Relaxed surfaces of Bi2GaAsTe6 (R3)

Miller indices refer to the conventional cell with roughly a = 7.4 Å, c = 21.6 Å. A slab's termination, or an adsorbate's site, needn't be the most stable one. Unless it was free, the lattice is the bulk crystal's, which may come from another functional.

A (0001) slab (2 As, 4 Bi, 2 Ga and 12 Te atoms), relaxed in r2SCAN+rVV10 with the first 8 atoms held:
20
Lattice="7.3696 0 0 -3.6848 6.3823 0 0 0 25.6673" pbc="T T F"
Ga 0 0 10.597
Te 4.859 0.001 11.247
Te 1.256 2.173 11.247
Te 4.939 4.208 11.247
Te -1.214 2.139 14.42
Te 2.439 4.262 14.42
Te -1.225 6.364 14.42
As 0 4.255 15.32
Te -1.208 2.1 7.228
Te 2.47 4.287 7.228
Te -1.262 6.378 7.228
As 0 0 8.138
Bi 3.685 2.127 9.308
Bi 0 4.255 9.307
Bi 0 0 16.519
Bi 3.685 2.127 16.522
Ga 0 4.255 17.787
Te 4.937 0.048 18.444
Te 1.258 2.082 18.444
Te 4.859 4.251 18.444
